Relaxed structures from a DFT study of Cu substituting for Al at the Σ5 (310)[001] symmetric tilt grain boundary in CsCl-type NiAl

They can include metastable forms and reference structures, such as a clean host or a free molecule. Learned potentials proposed many of the starting structures, and made any amorphous part.

A slab (Al83CuNi84, net moment 1.6 μB), relaxed in r2SCAN with the first 24 atoms held:
168
Lattice="8.5913 0 0 0 9.056 0 0 0 38.56" pbc="T T F"
Al 1.433 8.987 15.665
Al 4.297 8.987 15.665
Al 7.16 8.987 15.665
Al 1.433 2.622 16.239
Al 4.297 2.622 16.239
Al 7.16 2.622 16.239
Ni 0.001 7.125 16.329
Ni 2.865 7.125 16.329
Ni 5.728 7.125 16.329
Ni 0.001 0.925 17.533
Ni 2.865 0.925 17.533
Ni 5.728 0.925 17.533
Al 1.433 5.325 17.505
Al 4.297 5.325 17.505
Al 7.16 5.325 17.505
Ni 0.001 7.131 18.692
Ni 2.865 7.131 18.692
Ni 5.728 7.131 18.692
Al 1.433 2.632 18.786
Al 4.297 2.632 18.786
Al 7.16 2.632 18.786
Al 1.433 8.985 19.389
Al 4.297 8.985 19.389
Al 7.16 8.985 19.389
Al 4.309 8.828 6.504
Al 7.151 8.828 6.504
Ni 5.729 4.586 6.643
Al 1.435 8.8 6.628
Ni 0.012 4.599 6.654
Ni 2.855 4.598 6.654
Al 1.434 2.742 7.248
Al 4.303 2.739 7.241
Al 7.155 2.739 7.241
Ni 2.912 7.113 7.382
Ni 5.73 7.141 7.423
Ni 8.549 7.114 7.382
Ni 2.91 0.928 8.099
Ni 8.55 0.928 8.098
Ni 5.729 0.875 8.154
Al 1.434 5.429 8.357
Al 4.305 5.367 8.35
Al 7.154 5.367 8.35
Ni 0.013 3.506 9.209
Ni 2.853 3.507 9.209
Ni 5.73 3.501 9.216
Cu 1.434 8.112 9.171
Al 4.253 8.087 9.17
Al 7.207 8.087 9.17
Al 1.434 1.63 9.993
Al 4.294 1.698 10.026
Al 7.166 1.698 10.026
Ni 5.73 6.3 10.147
Ni 2.88 6.27 10.156
Ni 8.579 6.27 10.157
Al 1.434 4.432 10.986
Al 4.295 4.44 10.987
Al 7.164 4.44 10.987
Ni 2.893 8.961 11.028
Ni 5.73 8.957 10.981
Ni 8.566 8.96 11.029
Ni 0.013 2.591 11.837
Ni 2.856 2.591 11.837
Ni 5.73 2.605 11.848
Al 1.434 7.19 11.906
Al 4.303 7.177 11.943
Al 7.156 7.177 11.943
Al 1.433 0.803 12.78
Al 4.3 0.805 12.778
Al 7.158 0.805 12.778
Ni 0.008 5.357 12.794
Ni 2.859 5.357 12.794
Ni 5.729 5.35 12.798
Al 1.434 3.538 13.662
Al 4.292 3.54 13.661
Al 7.166 3.54 13.661
Ni 0.004 8.095 13.777
Ni 2.864 8.095 13.777
Ni 5.729 8.095 13.783
Ni 0.001 1.693 14.535
Ni 2.865 1.693 14.535
Ni 5.729 1.696 14.53
Al 1.433 6.26 14.6
Al 4.296 6.257 14.605
Al 7.161 6.257 14.605
Ni 0.003 4.486 15.505
Ni 2.863 4.486 15.505
Ni 5.729 4.484 15.503
Ni 0.001 4.506 19.499
Ni 2.865 4.506 19.499
Ni 5.729 4.507 19.5
Al 1.433 6.27 20.427
Al 4.297 6.27 20.427
Al 7.161 6.27 20.427
Ni 0.001 1.698 20.488
Ni 2.865 1.698 20.488
Ni 5.728 1.698 20.488
Al 1.433 3.563 21.346
Al 4.297 3.563 21.346
Al 7.161 3.563 21.346
Ni 0.002 8.091 21.275
Ni 2.865 8.091 21.275
Ni 5.729 8.091 21.275
Ni 0.002 5.371 22.235
Ni 2.865 5.371 22.235
Ni 5.729 5.371 22.235
Al 1.433 0.814 22.254
Al 4.297 0.814 22.254
Al 7.161 0.814 22.254
Ni 0.002 2.644 23.149
Ni 2.866 2.644 23.149
Ni 5.73 2.644 23.149
Al 1.434 7.181 23.131
Al 4.298 7.181 23.131
Al 7.162 7.181 23.131
Al 1.434 4.463 24.049
Al 4.298 4.463 24.049
Al 7.162 4.463 24.049
Ni 0.003 8.975 24.059
Ni 2.866 8.975 24.059
Ni 5.73 8.975 24.059
Al 1.435 1.743 24.945
Al 4.298 1.743 24.945
Al 7.162 1.743 24.945
Ni 0.003 6.265 24.962
Ni 2.866 6.265 24.962
Ni 5.73 6.265 24.961
Ni 0.003 3.556 25.851
Ni 2.867 3.556 25.851
Ni 5.731 3.556 25.851
Al 1.435 8.072 25.861
Al 4.299 8.072 25.861
Al 7.162 8.072 25.861
Ni 0.003 0.859 26.746
Ni 2.867 0.859 26.746
Ni 5.731 0.859 26.746
Al 1.435 5.347 26.796
Al 4.299 5.347 26.796
Al 7.163 5.347 26.796
Al 1.436 2.677 27.667
Al 4.299 2.677 27.667
Al 7.163 2.677 27.667
Ni 0.004 7.143 27.661
Ni 2.867 7.143 27.661
Ni 5.731 7.143 27.661
Al 1.435 8.982 28.52
Al 4.299 8.982 28.52
Al 7.163 8.982 28.52
Ni 0.004 4.467 28.676
Ni 2.868 4.467 28.676
Ni 5.731 4.467 28.676
Ni 0.004 1.724 29.398
Ni 2.867 1.724 29.398
Ni 5.731 1.724 29.399
Al 1.436 6.288 29.569
Al 4.299 6.288 29.569
Al 7.163 6.288 29.569
Ni 0.004 8.129 30.23
Ni 2.868 8.129 30.23
Ni 5.731 8.129 30.23
Al 1.436 3.506 30.442
Al 4.3 3.506 30.442
Al 7.163 3.506 30.442
Al 1.436 0.707 31.291
Al 4.3 0.707 31.291
Al 7.163 0.707 31.291
Ni 0.004 2.457 32.029
Ni 2.868 2.457 32.029
Ni 5.731 2.457 32.029

A slab (Al83CuNi84, net moment 1.7 μB), relaxed in r2SCAN with the first 24 atoms held:
168
Lattice="8.5913 0 0 0 9.056 0 0 0 38.56" pbc="T T F"
Al 1.433 8.987 15.665
Al 4.297 8.987 15.665
Al 7.16 8.987 15.665
Al 1.433 2.622 16.239
Al 4.297 2.622 16.239
Al 7.16 2.622 16.239
Ni 0.001 7.125 16.329
Ni 2.865 7.125 16.329
Ni 5.728 7.125 16.329
Ni 0.001 0.925 17.533
Ni 2.865 0.925 17.533
Ni 5.728 0.925 17.533
Al 1.433 5.325 17.505
Al 4.297 5.325 17.505
Al 7.16 5.325 17.505
Ni 0.001 7.131 18.692
Ni 2.865 7.131 18.692
Ni 5.728 7.131 18.692
Al 1.433 2.632 18.786
Al 4.297 2.632 18.786
Al 7.16 2.632 18.786
Al 1.433 8.985 19.389
Al 4.297 8.985 19.389
Al 7.16 8.985 19.389
Al 1.434 8.825 6.5
Al 4.298 8.825 6.5
Al 7.162 8.825 6.5
Ni 0.001 4.574 6.643
Ni 2.865 4.574 6.643
Ni 5.729 4.574 6.643
Al 1.434 2.725 7.248
Al 4.298 2.725 7.248
Al 7.161 2.725 7.248
Ni 0.002 7.136 7.399
Ni 2.866 7.136 7.399
Ni 5.73 7.136 7.399
Ni 0.002 0.877 8.125
Ni 2.866 0.877 8.125
Ni 5.729 0.877 8.125
Al 1.434 5.374 8.339
Al 4.298 5.374 8.339
Al 7.161 5.374 8.339
Ni 0.002 3.506 9.208
Ni 2.866 3.506 9.209
Ni 5.729 3.506 9.209
Al 1.434 8.079 9.167
Al 4.298 8.079 9.167
Al 7.162 8.079 9.167
Al 1.434 1.692 10.019
Al 4.298 1.692 10.019
Al 7.162 1.692 10.019
Ni 0.002 6.283 10.15
Ni 2.865 6.283 10.15
Ni 5.729 6.283 10.15
Al 1.434 4.436 10.986
Al 4.298 4.436 10.986
Al 7.161 4.436 10.986
Ni 0.002 8.957 10.995
Ni 2.865 8.957 10.995
Ni 5.729 8.957 10.995
Ni 0.002 2.599 11.844
Ni 2.866 2.599 11.845
Ni 5.73 2.599 11.845
Al 1.434 7.179 11.937
Al 4.297 7.179 11.937
Al 7.161 7.179 11.937
Al 1.433 0.805 12.777
Al 4.297 0.805 12.777
Al 7.161 0.805 12.777
Ni 0.002 5.354 12.795
Ni 2.865 5.354 12.795
Ni 5.729 5.354 12.795
Al 1.434 3.539 13.663
Al 4.297 3.539 13.663
Al 7.161 3.539 13.663
Ni 0.002 8.096 13.777
Ni 2.866 8.096 13.777
Ni 5.729 8.096 13.777
Ni 0.001 1.692 14.533
Ni 2.865 1.693 14.533
Ni 5.729 1.693 14.532
Al 1.433 6.258 14.605
Al 4.297 6.258 14.604
Al 7.161 6.258 14.605
Ni 0.002 4.486 15.504
Ni 2.865 4.486 15.504
Ni 5.729 4.486 15.504
Ni 0.002 4.506 19.498
Ni 2.865 4.506 19.498
Ni 5.729 4.506 19.501
Al 1.433 6.27 20.426
Al 4.296 6.27 20.427
Al 7.161 6.27 20.426
Ni 0.001 1.697 20.487
Ni 2.865 1.697 20.488
Ni 5.729 1.698 20.491
Al 1.433 3.561 21.346
Al 4.297 3.561 21.346
Al 7.161 3.562 21.346
Ni 0.001 8.091 21.273
Ni 2.865 8.091 21.273
Ni 5.729 8.091 21.274
Ni 0.003 5.371 22.234
Ni 2.864 5.371 22.234
Ni 5.729 5.372 22.232
Al 1.433 0.814 22.255
Al 4.297 0.813 22.256
Al 7.161 0.813 22.256
Al 1.434 7.182 23.128
Al 4.296 7.181 23.129
Al 7.163 7.181 23.129
Ni 0.003 2.645 23.154
Ni 2.865 2.644 23.154
Ni 5.73 2.64 23.151
Al 1.434 4.463 24.049
Al 4.297 4.464 24.043
Al 7.162 4.464 24.043
Ni 0.003 8.973 24.06
Ni 2.865 8.973 24.059
Ni 5.73 8.971 24.064
Al 4.293 1.737 24.949
Al 7.166 1.737 24.949
Al 1.434 1.741 24.95
Ni 0.009 6.266 24.961
Ni 2.86 6.265 24.961
Ni 5.73 6.268 24.952
Ni 5.73 3.549 25.83
Ni 0.002 3.561 25.849
Ni 2.867 3.561 25.849
Al 1.434 8.072 25.861
Al 4.298 8.068 25.867
Al 7.163 8.068 25.867
Ni 0.01 0.848 26.759
Ni 2.86 0.847 26.759
Ni 5.73 0.854 26.751
Al 1.435 5.353 26.818
Al 4.309 5.352 26.776
Al 7.151 5.352 26.776
Al 1.435 2.677 27.657
Al 4.306 2.668 27.654
Al 7.155 2.668 27.654
Ni 2.878 7.149 27.65
Ni 5.731 7.139 27.68
Ni 8.582 7.149 27.651
Al 1.434 8.952 28.541
Al 4.295 8.986 28.529
Al 7.166 8.986 28.529
Ni 2.919 4.44 28.61
Ni 8.541 4.44 28.61
Ni 5.731 4.476 28.662
Ni 0.016 1.746 29.396
Ni 2.853 1.746 29.396
Ni 5.73 1.723 29.4
Cu 1.434 6.223 29.515
Al 4.255 6.274 29.562
Al 7.206 6.274 29.563
Ni 2.879 8.125 30.237
Ni 5.731 8.112 30.229
Ni 8.58 8.126 30.238
Al 4.299 3.517 30.423
Al 7.161 3.516 30.424
Al 1.435 3.639 30.398
Al 1.435 0.703 31.271
Al 4.286 0.712 31.281
Al 7.174 0.713 31.282
Ni 0.049 2.487 31.977
Ni 2.821 2.487 31.978
Ni 5.729 2.459 32.002

A slab (Al83CuNi84, net moment 1.5 μB), relaxed in r2SCAN with the first 24 atoms held:
168
Lattice="8.5913 0 0 0 9.056 0 0 0 38.56" pbc="T T F"
Al 1.433 8.987 15.665
Al 4.297 8.987 15.665
Al 7.16 8.987 15.665
Al 1.433 2.622 16.239
Al 4.297 2.622 16.239
Al 7.16 2.622 16.239
Ni 0.001 7.125 16.329
Ni 2.865 7.125 16.329
Ni 5.728 7.125 16.329
Ni 0.001 0.925 17.533
Ni 2.865 0.925 17.533
Ni 5.728 0.925 17.533
Al 1.433 5.325 17.505
Al 4.297 5.325 17.505
Al 7.16 5.325 17.505
Ni 0.001 7.131 18.692
Ni 2.865 7.131 18.692
Ni 5.728 7.131 18.692
Al 1.433 2.632 18.786
Al 4.297 2.632 18.786
Al 7.16 2.632 18.786
Al 1.433 8.985 19.389
Al 4.297 8.985 19.389
Al 7.16 8.985 19.389
Al 1.434 8.825 6.5
Al 4.298 8.825 6.5
Al 7.162 8.825 6.5
Ni 0.001 4.574 6.643
Ni 2.865 4.574 6.643
Ni 5.729 4.574 6.643
Al 1.434 2.725 7.248
Al 4.298 2.725 7.248
Al 7.161 2.725 7.248
Ni 0.002 7.136 7.399
Ni 2.866 7.136 7.399
Ni 5.73 7.136 7.399
Ni 0.002 0.877 8.125
Ni 2.866 0.877 8.125
Ni 5.73 0.877 8.125
Al 1.434 5.374 8.339
Al 4.298 5.374 8.339
Al 7.161 5.374 8.339
Ni 0.002 3.506 9.209
Ni 2.866 3.506 9.209
Ni 5.73 3.506 9.209
Al 1.434 8.079 9.167
Al 4.298 8.079 9.167
Al 7.162 8.079 9.167
Al 1.434 1.692 10.019
Al 4.298 1.692 10.019
Al 7.162 1.692 10.019
Ni 0.002 6.283 10.15
Ni 2.866 6.283 10.15
Ni 5.729 6.283 10.15
Al 1.434 4.436 10.986
Al 4.298 4.436 10.986
Al 7.161 4.436 10.986
Ni 0.002 8.957 10.995
Ni 2.866 8.957 10.995
Ni 5.729 8.957 10.995
Ni 0.002 2.599 11.845
Ni 2.866 2.599 11.845
Ni 5.73 2.598 11.845
Al 1.434 7.179 11.937
Al 4.297 7.179 11.937
Al 7.161 7.179 11.937
Al 1.433 0.805 12.777
Al 4.297 0.805 12.777
Al 7.161 0.805 12.777
Ni 0.002 5.354 12.795
Ni 2.865 5.354 12.795
Ni 5.729 5.354 12.796
Al 1.434 3.539 13.663
Al 4.297 3.539 13.663
Al 7.161 3.539 13.663
Ni 0.002 8.096 13.777
Ni 2.866 8.096 13.777
Ni 5.729 8.096 13.777
Ni 0.001 1.693 14.533
Ni 2.865 1.693 14.533
Ni 5.729 1.693 14.532
Al 1.433 6.258 14.605
Al 4.297 6.258 14.604
Al 7.161 6.258 14.605
Ni 0.001 4.486 15.505
Ni 2.865 4.486 15.504
Ni 5.729 4.486 15.504
Ni 0.002 4.506 19.5
Ni 2.865 4.506 19.5
Ni 5.729 4.506 19.501
Al 1.433 6.269 20.427
Al 4.297 6.27 20.427
Al 7.161 6.27 20.427
Ni 0.001 1.698 20.487
Ni 2.865 1.698 20.487
Ni 5.729 1.699 20.488
Al 1.434 3.561 21.347
Al 4.297 3.561 21.347
Al 7.161 3.562 21.347
Ni 0.002 8.091 21.272
Ni 2.865 8.091 21.272
Ni 5.729 8.091 21.274
Ni 0.002 5.37 22.236
Ni 2.866 5.37 22.236
Ni 5.73 5.37 22.236
Al 1.434 0.814 22.253
Al 4.297 0.814 22.254
Al 7.161 0.813 22.254
Al 1.434 7.181 23.127
Al 4.298 7.181 23.127
Al 7.161 7.181 23.127
Ni 0.002 2.641 23.152
Ni 2.867 2.641 23.152
Ni 5.73 2.641 23.151
Al 1.434 4.46 24.048
Al 4.298 4.46 24.048
Al 7.162 4.46 24.048
Ni 0.004 8.974 24.056
Ni 2.865 8.974 24.056
Ni 5.73 8.976 24.058
Al 1.435 1.739 24.949
Al 4.296 1.739 24.95
Al 7.164 1.739 24.95
Ni 0.003 6.266 24.953
Ni 2.866 6.266 24.953
Ni 5.73 6.264 24.953
Ni 0.004 3.552 25.852
Ni 2.865 3.552 25.852
Ni 5.731 3.554 25.851
Al 1.435 8.073 25.863
Al 4.298 8.073 25.858
Al 7.163 8.073 25.857
Ni 5.731 0.858 26.75
Ni 0.011 0.855 26.761
Ni 2.859 0.854 26.761
Al 1.435 5.347 26.788
Al 4.296 5.347 26.787
Al 7.165 5.347 26.787
Al 1.435 2.672 27.669
Al 4.299 2.671 27.668
Al 7.163 2.67 27.668
Ni 0.004 7.143 27.651
Ni 2.866 7.143 27.651
Ni 5.731 7.139 27.651
Al 4.302 8.978 28.515
Al 7.161 8.978 28.514
Al 1.435 8.981 28.552
Ni 0.007 4.462 28.666
Ni 2.863 4.462 28.665
Ni 5.731 4.469 28.66
Ni 2.885 1.737 29.414
Ni 5.731 1.718 29.411
Ni 8.577 1.737 29.415
Al 1.436 6.285 29.553
Al 4.3 6.287 29.553
Al 7.162 6.286 29.553
Ni 2.895 8.103 30.22
Ni 5.731 8.125 30.23
Ni 8.567 8.103 30.22
Al 1.436 3.505 30.44
Al 4.316 3.53 30.429
Al 7.146 3.53 30.429
Cu 1.436 0.745 31.183
Al 4.274 0.68 31.29
Al 7.189 0.681 31.29
Ni 5.73 2.427 32.008
Ni 2.926 2.479 31.981
Ni 8.537 2.48 31.982
